Relaxed crystal structures

Ca2Pd4P3 (I-4m2), relaxed in r2SCAN:
{"group": "I-4m2", "cell": {"a": 4.118, "c": 19.015}, "sites": [["Ca", "4e", 0, 0, 0.1283], ["Pd", "4e", 0, 0, 0.3035], ["Pd", "4f", 0, 0.5, 0.4993], ["P", "2c", 0, 0.5, 0.25], ["P", "4e", 0, 0, 0.4262]]}

Ca9P (P-3m1), relaxed in r2SCAN:
{"group": "P-3m1", "cell": {"a": 4.05, "c": 29.064}, "sites": [["P", "1a", 0, 0, 0], ["Ca", "2d", "1/3", "2/3", 0.0513], ["Ca", "2c", 0, 0, 0.1698], ["Ca", "2d", "2/3", "1/3", 0.2804], ["Ca", "2d", "1/3", "2/3", 0.3907], ["Ca", "1b", 0, 0, 0.5]]}

CaPd3P (Pm-3m), relaxed in PBEsol:
{"group": "Pm-3m", "cell": {"a": 4.523}, "sites": [["Ca", "1a", 0, 0, 0], ["P", "1b", 0.5, 0.5, 0.5], ["Pd", "3c", 0, 0.5, 0.5]]}

Ca8Pd7 (Pm-3m), relaxed in r2SCAN:
{"group": "Pm-3m", "cell": {"a": 7.018}, "sites": [["Ca", "8g", 0.2519, 0.2519, 0.2519], ["Pd", "3d", 0.5, 0, 0], ["Pd", "3c", 0, 0.5, 0.5], ["Pd", "1b", 0.5, 0.5, 0.5]]}
